Relaxed structures from a DFT study of P on Ga's site at the As core of the 90° Shockley partial in GaAs (F-43m)

They can include metastable forms and reference structures, such as a clean host or a free molecule. Learned potentials proposed many of the starting structures, and made any amorphous part.

The defect in the dipole's cell (As288Ga287P, charge +2), relaxed in r2SCAN:
576
Lattice="19.6274 -19.6999 0.0151 21.968 19.6999 -0.0305 0 0 16.0337" pbc="T T T"
Ga 18.002 -12.706 0.006
As 10.969 -10.286 0.014
As 17.973 -10.246 0.007
As 24.881 -10.227 0.003
Ga 20.293 -9.427 0.007
As 20.33 -6.967 0.011
As 27.207 -6.978 0.005
Ga 15.7 -6.153 0.003
Ga 29.508 -6.188 0.011
Ga 8.601 -6.136 0.012
Ga 22.649 -6.141 0.009
As 8.511 -3.67 0.014
As 15.824 -3.692 0.004
As 22.77 -3.674 0.016
Ga 3.818 -2.875 0.003
Ga 18.186 -2.876 0.01
Ga 25.101 -2.859 0.007
As 18.516 -0.428 0.011
Ga 1.12 0.423 -0.002
Ga 20.838 0.431 0.001
As 28.07 2.731 0.043
As 21.126 2.875 0.01
As 14.349 3.001 -0.002
Ga 23.453 3.715 0.014
Ga 16.639 3.753 0.003
As 30.569 6.034 0.014
As 16.708 6.185 0.007
As 23.575 6.165 0.007
Ga 32.92 6.914 -0.015
Ga 19.003 6.994 0.002
Ga 25.908 6.964 0.007
As 12.134 9.417 -0.015
As 19.024 9.438 -0.002
As 25.949 9.426 -0.003
Ga 14.434 10.205 0.02
Ga 28.276 10.243 0.003
Ga 21.322 10.265 -0.008
As 21.285 12.719 -0.02
As 28.251 12.713 -0.013
Ga 16.695 13.462 -0.021
Ga 23.589 13.537 -0.021
As 3.471 -0.419 0.054
As 25.348 -0.349 0.098
Ga 7.895 0.425 0.067
Ga 30.583 3.521 0.056
As 14.411 12.641 0.05
Ga 31.871 -3.023 0.172
Ga 13.897 0.618 0.249
As 32.401 -0.627 0.613
Ga 11.622 0.617 1.336
As 34.689 -0.615 1.705
Ga 12.175 -6.072 1.946
As 12.235 -3.582 1.864
As 28.652 -0.416 1.915
As 10.963 2.935 1.904
As 16.99 -16.817 1.995
Ga 19.29 -15.979 2.005
As 19.172 -13.529 2.007
As 26.043 -13.497 1.99
Ga 14.47 -12.75 2.007
Ga 21.474 -12.707 2.007
As 14.465 -10.268 2.006
As 21.44 -10.254 2.009
As 28.307 -10.249 1.992
Ga 30.617 -9.5 1.999
Ga 9.814 -9.414 2.021
Ga 16.8 -9.438 2.013
Ga 23.74 -9.428 2.01
As 30.609 -7.074 1.997
As 16.84 -6.969 2.021
As 23.766 -6.977 2.013
As 9.828 -6.917 2.011
Ga 19.177 -6.157 2.017
Ga 26.072 -6.178 2.007
As 5.029 -3.68 2.016
As 19.298 -3.696 2.028
As 26.147 -3.719 2.017
Ga 35.108 -3.027 1.976
Ga 21.634 -2.864 2.022
Ga 28.44 -2.932 1.958
Ga 14.672 -2.828 1.988
As 21.885 -0.408 2.037
Ga 17.479 0.426 2.035
Ga 39.304 0.434 1.955
As 4.237 2.876 1.995
As 17.707 2.874 2.011
As 24.575 2.898 2.038
Ga 34.172 3.57 1.984
Ga 20.013 3.706 2.018
Ga 6.488 3.767 1.96
Ga 13.211 3.825 1.98
As 27.076 6.125 2.007
As 34.097 6.066 1.984
As 13.267 6.24 2.006
As 20.124 6.157 2.009
Ga 29.43 6.913 2.029
Ga 8.701 7.021 1.951
Ga 15.576 6.983 2.013
Ga 22.431 6.991 2.012
As 15.584 9.416 2.019
As 22.472 9.447 2
As 29.461 9.407 2.004
Ga 17.875 10.238 2.004
Ga 24.789 10.263 1.999
As 17.84 12.684 1.993
As 24.766 12.725 1.988
Ga 20.125 13.521 1.986
Ga 27.083 13.555 1.993
As 20.018 15.974 1.968
Ga 22.298 16.811 1.968
As 21.992 19.271 1.97
Ga 32.898 -6.304 2.093
Ga 7.347 -2.813 2.057
As 15.175 -0.407 2.07
Ga 4.639 0.432 2.052
Ga 24.19 0.474 2.085
As 31.707 2.766 2.121
Ga 26.948 3.66 2.063
As 32.863 -3.875 2.193
As 7.028 -0.355 2.197
Ga 30.993 0.409 2.322
As 11.759 -0.372 3.674
Ga 35.711 0.411 3.829
Ga 11.171 -2.773 3.92
As 38.098 -0.431 3.887
Ga 9.855 3.816 3.936
As 9.843 6.242 3.949
As 20.442 -16.822 4.008
Ga 22.728 -15.983 4.013
As 15.677 -13.544 4.006
As 22.617 -13.537 4.012
Ga 17.999 -12.717 4.009
Ga 24.906 -12.712 4.009
As 10.981 -10.272 4.02
As 17.971 -10.259 4.012
As 24.866 -10.268 4.012
Ga 27.161 -9.471 4.002
Ga 13.304 -9.399 4.003
Ga 20.289 -9.44 4.014
As 20.326 -6.982 4.017
As 27.159 -7.038 4.011
As 13.324 -6.908 3.985
Ga 29.464 -6.316 3.99
Ga 22.639 -6.155 4.018
Ga 15.68 -6.12 4.023
Ga 8.674 -6.028 4.021
As 29.446 -3.892 3.963
As 36.245 -3.766 3.997
As 15.773 -3.65 4.037
As 22.75 -3.698 4.023
As 8.696 -3.514 4.026
Ga 3.796 -2.888 4.01
Ga 18.153 -2.857 4.031
Ga 25.062 -2.877 4.024
As 3.462 -0.43 4.012
As 25.305 -0.419 4.041
Ga 1.139 0.427 3.987
Ga 27.592 0.431 3.955
As 14.287 2.882 3.969
As 21.127 2.878 4.029
As 35.424 2.851 3.973
As 7.572 2.994 3.986
Ga 16.585 3.691 4.013
Ga 23.451 3.731 4.045
Ga 37.76 3.699 3.962
As 16.683 6.14 4.015
As 23.582 6.182 4.02
Ga 32.939 6.934 4
Ga 12.137 7.025 4.007
Ga 18.983 6.964 4.014
Ga 25.92 6.983 4.013
As 12.129 9.449 4.006
As 19.015 9.414 4.004
As 25.969 9.452 4.001
Ga 14.443 10.193 4.029
Ga 21.313 10.25 4.005
Ga 28.302 10.283 4.002
As 21.28 12.705 3.991
As 28.309 12.771 3.991
Ga 16.695 13.483 4
Ga 23.582 13.526 3.989
As 23.468 15.982 3.975
Ga 18.861 16.816 3.959
As 18.473 -0.409 4.092
Ga 14.061 0.419 4.067
Ga 20.813 0.432 4.07
As 28.132 2.837 4.058
Ga 30.566 3.606 4.119
As 30.592 6.089 4.063
As 14.429 12.62 4.056
Ga 31.669 -3.044 4.183
Ga 8.053 0.61 4.258
As 31.122 -0.636 4.657
Ga 10.322 0.612 5.355
As 28.852 -0.62 5.758
As 34.801 -0.482 5.869
Ga 39.257 0.421 5.908
As 10.94 2.933 5.917
As 16.964 -16.825 6.001
Ga 19.274 -15.991 6.01
As 19.161 -13.538 6.017
As 26.043 -13.497 6.025
Ga 14.509 -12.706 6.011
Ga 21.466 -12.717 6.019
As 21.432 -10.263 6.02
As 28.309 -10.251 6.007
As 14.486 -10.237 6.004
Ga 30.609 -9.47 6.023
Ga 9.819 -9.407 6.025
Ga 16.816 -9.426 6.015
Ga 23.733 -9.439 6.015
As 16.854 -6.965 6.014
As 23.757 -6.99 6.022
As 30.601 -7.039 6.021
As 9.83 -6.914 6.025
Ga 19.188 -6.153 6.021
Ga 26.062 -6.199 6.02
Ga 12.175 -6.068 6.009
As 26.129 -3.752 6.026
As 5.008 -3.706 6.008
As 19.311 -3.696 6.023
As 12.228 -3.574 6.008
Ga 28.429 -3.024 5.971
Ga 21.647 -2.863 6.032
Ga 35.084 -2.946 5.979
Ga 7.319 -2.836 6.011
As 21.958 -0.414 6.048
Ga 4.489 0.435 6.035
As 4.234 2.887 6.004
As 17.688 2.867 6.027
As 24.605 2.888 6.036
Ga 13.232 3.73 5.979
Ga 20.004 3.697 6.031
Ga 26.964 3.705 6.037
Ga 34.237 3.684 6.015
Ga 6.498 3.767 6.018
As 34.156 6.146 5.999
As 13.255 6.173 5.997
As 20.12 6.153 6.021
As 27.073 6.162 6.024
Ga 8.706 7.014 5.97
Ga 15.558 6.959 6.018
Ga 22.43 6.987 6.025
Ga 29.419 6.967 6.042
As 15.58 9.395 6.026
As 22.47 9.442 6.012
As 29.457 9.443 6.016
Ga 17.873 10.222 6.006
Ga 24.788 10.252 6.007
As 17.847 12.666 5.992
As 24.758 12.713 5.994
Ga 20.124 13.528 5.99
Ga 27.075 13.534 5.991
As 20.018 15.986 5.967
Ga 22.299 16.821 5.976
As 21.987 19.282 5.951
Ga 32.902 -6.291 6.062
As 32.869 -3.857 6.113
Ga 14.639 -2.797 6.066
As 6.784 -0.414 6.096
Ga 17.319 0.427 6.098
Ga 24.277 0.446 6.063
As 31.907 2.817 6.119
As 14.924 -0.343 6.209
Ga 32.561 0.428 6.343
As 10.189 -0.398 7.678
Ga 35.933 0.385 7.845
Ga 10.829 -2.797 7.922
As 38.235 -0.439 7.942
Ga 27.892 0.42 7.936
Ga 9.868 3.785 7.936
As 20.435 -16.823 8.016
Ga 22.723 -15.986 8.023
As 15.681 -13.532 8.019
As 22.623 -13.533 8.023
Ga 18.001 -12.708 8.023
Ga 24.903 -12.671 8.018
As 10.984 -10.258 8.032
As 17.971 -10.248 8.024
As 24.879 -10.23 8.021
Ga 13.316 -9.422 8.013
Ga 20.29 -9.431 8.025
Ga 27.182 -9.428 8.012
As 20.328 -6.972 8.029
As 27.205 -6.982 8.024
As 13.357 -6.946 7.993
Ga 29.51 -6.196 8.028
Ga 8.602 -6.132 8.03
Ga 15.706 -6.145 8.023
Ga 22.645 -6.149 8.03
As 36.244 -3.798 7.962
As 8.511 -3.667 8.033
As 15.831 -3.686 8.025
As 22.77 -3.689 8.034
As 29.564 -3.742 8.012
Ga 3.819 -2.876 8.021
Ga 18.193 -2.871 8.037
Ga 25.093 -2.862 8.035
As 18.529 -0.425 8.042
As 25.502 -0.419 7.982
Ga 1.119 0.422 8.016
Ga 20.861 0.426 8.048
As 35.448 2.821 7.996
As 7.622 2.892 8.001
As 21.138 2.874 8.034
As 28.185 2.857 7.999
As 14.346 3.002 8.018
Ga 23.47 3.711 8.04
Ga 37.757 3.71 7.988
Ga 16.636 3.756 8.025
As 30.604 6.103 8.033
As 9.836 6.215 7.97
As 16.707 6.188 8.027
As 23.581 6.165 8.029
Ga 12.135 6.993 7.997
Ga 19.001 6.997 8.023
Ga 25.913 6.974 8.033
Ga 32.942 6.952 8.006
As 12.129 9.422 8.001
As 19.024 9.441 8.017
As 25.95 9.435 8.018
Ga 14.435 10.195 8.025
Ga 21.321 10.269 8.013
Ga 28.277 10.251 8.023
As 14.414 12.626 8.046
As 21.286 12.722 7.999
As 28.252 12.719 8.006
Ga 16.694 13.46 7.986
Ga 23.591 13.536 8
As 23.482 15.995 7.984
Ga 18.861 16.797 7.971
As 3.471 -0.419 8.072
Ga 7.895 0.425 8.085
Ga 30.592 3.62 8.079
Ga 31.88 -3.034 8.175
Ga 13.895 0.62 8.276
As 32.448 -0.642 8.609
Ga 11.622 0.618 9.354
As 34.719 -0.627 9.707
As 12.238 -3.577 9.882
As 10.961 2.936 9.922
As 16.985 -16.817 10.012
Ga 19.287 -15.98 10.022
As 19.171 -13.529 10.024
As 26.042 -13.496 10.009
Ga 14.473 -12.745 10.025
Ga 21.474 -12.705 10.025
As 14.471 -10.263 10.023
As 21.443 -10.252 10.026
As 28.304 -10.245 10.015
Ga 30.613 -9.494 10.019
Ga 9.819 -9.404 10.041
Ga 16.805 -9.434 10.031
Ga 23.744 -9.422 10.028
As 30.605 -7.069 10.024
As 16.848 -6.964 10.04
As 23.778 -6.97 10.031
As 9.832 -6.91 10.03
Ga 19.186 -6.151 10.037
Ga 26.083 -6.155 10.028
Ga 12.179 -6.066 9.964
As 5.028 -3.68 10.036
As 19.318 -3.69 10.048
As 26.19 -3.7 10.035
Ga 35.128 -3.042 9.979
Ga 21.661 -2.855 10.042
Ga 28.505 -2.915 10.028
Ga 14.676 -2.824 10.007
As 28.817 -0.461 9.988
As 22.005 -0.409 10.04
Ga 24.38 0.427 10.028
Ga 39.288 0.433 9.962
As 4.237 2.877 10.013
As 17.709 2.877 10.03
As 24.642 2.875 10.029
Ga 34.155 3.572 10
Ga 20.016 3.707 10.033
Ga 27.018 3.661 10.041
Ga 6.487 3.768 9.979
Ga 13.207 3.828 9.997
As 27.093 6.13 10.026
As 34.106 6.072 9.999
As 13.264 6.244 10.022
As 20.126 6.159 10.027
Ga 29.441 6.933 10.05
Ga 8.699 7.025 9.971
Ga 15.573 6.988 10.03
Ga 22.435 6.991 10.029
As 15.579 9.421 10.035
As 22.473 9.447 10.019
As 29.466 9.422 10.025
Ga 17.871 10.242 10.019
Ga 24.791 10.259 10.024
As 17.835 12.688 10.007
As 24.766 12.722 10.01
Ga 20.12 13.524 10.002
Ga 27.083 13.555 10.013
As 20.012 15.978 9.981
Ga 22.293 16.812 9.984
As 21.981 19.271 9.983
Ga 32.907 -6.338 10.089
Ga 7.346 -2.813 10.075
As 15.183 -0.404 10.091
Ga 4.638 0.432 10.071
Ga 17.488 0.428 10.059
As 31.716 2.777 10.115
As 32.899 -3.925 10.162
As 7.027 -0.355 10.215
Ga 31.104 0.386 10.336
As 11.757 -0.371 11.691
Ga 11.17 -2.773 11.937
As 38.096 -0.431 11.903
Ga 35.707 0.405 11.856
As 20.44 -16.82 12.025
Ga 22.727 -15.981 12.03
As 15.676 -13.546 12.024
As 22.619 -13.533 12.03
Ga 17.998 -12.716 12.028
Ga 24.907 -12.705 12.027
As 10.984 -10.272 12.037
As 17.975 -10.257 12.03
As 24.87 -10.259 12.031
Ga 27.162 -9.452 12.024
Ga 13.306 -9.397 12.019
Ga 20.295 -9.434 12.032
As 20.339 -6.976 12.035
As 27.167 -7.016 12.036
As 13.327 -6.906 12.002
Ga 29.473 -6.291 12.029
Ga 15.684 -6.117 12.04
Ga 22.655 -6.143 12.036
Ga 8.673 -6.029 12.04
As 29.5 -3.877 12.02
As 36.243 -3.77 12.018
As 22.787 -3.687 12.04
As 8.695 -3.515 12.044
Ga 3.791 -2.888 12.027
Ga 18.164 -2.853 12.044
Ga 25.108 -2.857 12.047
As 3.456 -0.429 12.028
Ga 1.131 0.428 12.002
As 35.414 2.847 11.988
As 14.286 2.884 11.984
As 21.145 2.874 12.032
As 7.571 2.994 12.004
Ga 16.583 3.696 12.027
Ga 23.475 3.709 12.02
Ga 37.752 3.696 11.98
Ga 9.854 3.816 11.953
As 16.68 6.146 12.032
As 9.843 6.242 11.967
As 23.592 6.165 12.027
Ga 32.942 6.934 12.013
Ga 12.136 7.028 12.024
Ga 18.981 6.968 12.027
Ga 25.933 6.959 12.034
As 19.011 9.418 12.02
As 25.974 9.435 12.024
As 12.128 9.452 12.025
Ga 14.441 10.196 12.049
Ga 21.31 10.252 12.021
Ga 28.302 10.28 12.023
As 21.275 12.708 12.008
As 28.308 12.768 12.011
Ga 16.691 13.481 12.017
Ga 23.578 13.527 12.007
As 23.462 15.983 11.993
Ga 18.857 16.815 11.977
As 15.781 -3.647 12.053
Ga 31.759 -3.084 12.145
As 18.517 -0.408 12.098
As 25.457 -0.415 12.059
Ga 14.058 0.42 12.08
Ga 20.879 0.424 12.058
Ga 27.82 0.35 12.076
As 28.163 2.81 12.057
Ga 30.57 3.596 12.124
As 30.602 6.083 12.075
As 14.425 12.621 12.076
Ga 8.052 0.61 12.276
As 31.363 -0.707 12.513
Ga 10.321 0.612 13.371
As 29.271 -0.456 13.904
As 34.861 -0.486 13.93
Ga 39.25 0.42 13.93
As 10.941 2.932 13.934
As 16.963 -16.824 14.018
Ga 19.273 -15.989 14.027
As 19.165 -13.534 14.034
As 26.044 -13.495 14.042
Ga 14.504 -12.713 14.029
Ga 21.471 -12.708 14.036
As 21.443 -10.25 14.037
As 14.483 -10.243 14.02
As 28.311 -10.247 14.023
Ga 30.612 -9.469 14.045
Ga 9.815 -9.418 14.041
Ga 16.815 -9.428 14.032
Ga 23.746 -9.414 14.033
As 16.856 -6.966 14.03
As 23.787 -6.957 14.04
As 30.609 -7.041 14.048
As 9.829 -6.921 14.042
Ga 19.191 -6.152 14.035
Ga 12.173 -6.072 14.025
Ga 26.095 -6.131 14.043
As 5.006 -3.707 14.024
As 19.319 -3.695 14.036
As 26.229 -3.667 14.048
As 12.227 -3.577 14.023
Ga 21.657 -2.864 14.037
Ga 35.096 -2.95 14.012
Ga 7.317 -2.836 14.028
Ga 28.538 -2.82 13.982
Ga 24.321 0.451 14.03
As 4.234 2.888 14.02
As 17.691 2.867 14.035
As 24.592 2.888 14.041
Ga 26.957 3.638 14.024
Ga 13.232 3.731 13.994
Ga 20.009 3.695 14.031
Ga 34.221 3.666 14.034
Ga 6.497 3.769 14.034
As 34.15 6.131 14.015
As 13.255 6.173 14.012
As 20.12 6.151 14.031
Ga 8.707 7.017 13.987
Ga 15.556 6.965 14.037
Ga 22.432 6.979 14.028
As 15.577 9.403 14.05
As 22.47 9.436 14.023
As 29.456 9.424 14.034
Ga 17.871 10.225 14.024
Ga 24.787 10.248 14.02
As 17.842 12.669 14.012
As 24.757 12.71 14.009
Ga 20.119 13.529 14.008
Ga 27.073 13.533 14.008
As 20.011 15.987 13.989
Ga 22.293 16.822 13.994
As 21.982 19.283 13.969
Ga 32.909 -6.284 14.093
As 32.88 -3.858 14.145
Ga 14.639 -2.798 14.078
As 6.782 -0.414 14.112
As 21.994 -0.416 14.063
Ga 4.487 0.436 14.05
Ga 17.329 0.426 14.093
As 31.899 2.764 14.121
As 27.081 6.111 14.055
Ga 29.419 6.942 14.053
As 14.931 -0.344 14.216
Ga 32.592 0.375 14.308
As 10.189 -0.4 15.694
Ga 10.828 -2.8 15.937
Ga 35.953 0.388 15.901
As 20.436 -16.822 16.032
Ga 22.724 -15.985 16.039
As 15.682 -13.532 16.036
As 22.624 -13.531 16.039
Ga 24.904 -12.669 16.034
Ga 13.305 -9.438 16.028
Ga 27.183 -9.425 16.026
As 13.35 -6.958 16.008
As 36.24 -3.798 16.001
As 29.563 -3.733 16.016
As 38.249 -0.439 15.978
P 27.653 0.341 15.964
As 35.451 2.82 16.015
As 7.623 2.892 16.017
Ga 37.76 3.712 16.006
Ga 9.869 3.784 15.951
As 9.838 6.213 15.985
Ga 12.138 6.989 16.014
As 23.481 15.996 15.999
Ga 18.86 16.795 16
